Relaxed crystal structures

Li6SbN (Cmme), relaxed in r2SCAN+rVV10:
{"group": "Cmme", "cell": {"a": 7.504, "b": 12.38, "c": 4.921}, "sites": [["N", "4a", 0.25, 0, 0], ["Sb", "4g", 0, 0.25, 0.6598], ["Li", "8m", 0, 0.0445, 0.8121], ["Li", "16o", 0.1938, 0.1339, 0.2277]]}

Li7SbS2 (Imm2), relaxed in r2SCAN+rVV10:
{"group": "Imm2", "cell": {"a": 4.251, "b": 6.023, "c": 12.898}, "sites": [["Sb", "2a", 0, 0, 0], ["S", "2a", 0, 0, 0.3107], ["S", "2a", 0, 0, 0.6647], ["Li", "2b", 0, 0.5, 0.6392], ["Li", "4d", 0, 0.222, 0.4768], ["Li", "4d", 0, 0.2828, 0.1655], ["Li", "4d", 0, 0.2454, 0.8241]]}

Li6SbOF (F-43m), relaxed in r2SCAN+rVV10:
{"group": "F-43m", "cell": {"a": 8.114}, "sites": [["Sb", "4a", 0, 0, 0], ["O", "4c", 0.25, 0.25, 0.25], ["F", "4d", 0.75, 0.75, 0.75], ["Li", "24g", 0.0141, 0.25, 0.25]]}

Li6SbH2I (Fm-3m), relaxed in r2SCAN+rVV10:
{"group": "Fm-3m", "cell": {"a": 8.431}, "sites": [["Sb", "4a", 0, 0, 0], ["I", "4b", 0.5, 0.5, 0.5], ["H", "8c", 0.25, 0.25, 0.25], ["Li", "24d", 0, 0.25, 0.25]]}

Li5SbSe (P63/mmc), relaxed in r2SCAN:
{"group": "P6_3/mmc", "cell": {"a": 4.524, "c": 15.23}, "sites": [["Se", "2a", 0, 0, 0], ["Sb", "2c", "1/3", "2/3", 0.25], ["Li", "2d", "1/3", "2/3", 0.75], ["Li", "4e", 0, 0, 0.1638], ["Li", "4f", "1/3", "2/3", 0.0573]]}

Li7SbSe2 (I4/mmm), relaxed in r2SCAN:
{"group": "I4/mmm", "cell": {"a": 4.343, "c": 18.973}, "sites": [["Sb", "2a", 0, 0, 0], ["Li", "2b", 0, 0, 0.5], ["Se", "4e", 0, 0, 0.3278], ["Li", "8g", 0, 0.5, 0.0957], ["Li", "4d", 0, 0.5, 0.25]]}

Li5SbSe (I41md), relaxed in r2SCAN:
{"group": "I4_1md", "cell": {"a": 6.334, "c": 12.587}, "sites": [["Sb", "4a", 0, 0, 0], ["Se", "4a", 0, 0, 0.479], ["Li", "4a", 0, 0, 0.2274], ["Li", "16c", 0.2572, 0.2789, 0.1118]]}

Li5SbTe (I41md), relaxed in r2SCAN+rVV10:
{"group": "I4_1md", "cell": {"a": 6.57, "c": 12.823}, "sites": [["Sb", "4a", 0, 0, 0], ["Te", "4a", 0, 0, 0.4755], ["Li", "4a", 0, 0, 0.2334], ["Li", "16c", 0.2375, 0.279, 0.1103]]}

Li7SbTe2 (Imm2), relaxed in r2SCAN:
{"group": "Imm2", "cell": {"a": 4.591, "b": 6.609, "c": 13.868}, "sites": [["Sb", "2a", 0, 0, 0], ["Te", "2a", 0, 0, 0.3122], ["Te", "2a", 0, 0, 0.6582], ["Li", "2b", 0, 0.5, 0.6412], ["Li", "4d", 0, 0.2487, 0.4795], ["Li", "4d", 0, 0.2706, 0.1504], ["Li", "4d", 0, 0.2346, 0.8332]]}

Li6Sb2O7 (P1), relaxed in r2SCAN:
{"group": "P1", "cell": {"a": 5.358, "b": 5.931, "c": 5.349, "alpha": 95.68, "beta": 113.47, "gamma": 93.6}, "sites": [["Sb", "1a", 0.04, 0.18, 0.29], ["Sb", "1a", 0.019, 0.8562, 0.7521], ["Li", "1a", -0.0022, 0.6515, 0.2052], ["Li", "1a", 0.9163, 0.3829, 0.7587], ["Li", "1a", 0.5031, 0.4249, 0.1782], ["Li", "1a", 0.5031, 0.6436, 0.7613], ["Li", "1a", 0.4865, 0.8574, 0.3015], ["Li", "1a", 0.5261, 0.0957, 0.8242], ["O", "1a", 0.2671, 0.113, 0.024], ["O", "1a", 0.806, 0.0849, 0.5185], ["O", "1a", 0.8193, 0.9011, 0.0129], ["O", "1a", 0.2452, 0.8526, 0.5351], ["O", "1a", 0.7716, 0.3614, 0.034], ["O", "1a", 0.7255, 0.618, 0.5306], ["O", "1a", 0.2377, 0.6349, 0.9742]]}

Li5MgSbTe2 (Imm2), relaxed in r2SCAN+rVV10:
{"group": "Imm2", "cell": {"a": 4.62, "b": 13.875, "c": 6.554}, "sites": [["Sb", "2a", 0, 0, 0], ["Te", "4d", 0, 0.3335, -0.0031], ["Mg", "2b", 0, 0.5, 0.7384], ["Li", "2b", 0, 0.5, 0.2547], ["Li", "4d", 0, 0.1663, 0.2445], ["Li", "4d", 0, 0.1631, 0.7519]]}

Li5MgSbTe2 (P3m1), relaxed in r2SCAN+rVV10:
{"group": "P3m1", "cell": {"a": 4.627, "c": 11.32}, "sites": [["Sb", "1a", 0, 0, 0], ["Te", "1b", "1/3", "2/3", 0.3347], ["Te", "1c", "2/3", "1/3", 0.6626], ["Mg", "1b", "1/3", "2/3", 0.0775], ["Li", "1a", 0, 0, 0.2491], ["Li", "1a", 0, 0, 0.7508], ["Li", "1b", "1/3", "2/3", 0.5875], ["Li", "1c", "2/3", "1/3", 0.4179], ["Li", "1c", "2/3", "1/3", 0.9117]]}

Li5MgSbTe2 (P-3m1), relaxed in r2SCAN+rVV10:
{"group": "P-3m1", "cell": {"a": 4.628, "c": 22.602}, "sites": [["Sb", "2d", "1/3", "2/3", 0.0851], ["Te", "2c", 0, 0, 0.2528], ["Te", "2d", "1/3", "2/3", 0.5824], ["Mg", "2d", "1/3", "2/3", 0.9565], ["Li", "2d", "1/3", "2/3", 0.2116], ["Li", "2c", 0, 0, 0.1296], ["Li", "2c", 0, 0, 0.3769], ["Li", "2d", "1/3", "2/3", 0.4584], ["Li", "2d", "1/3", "2/3", 0.7065]]}
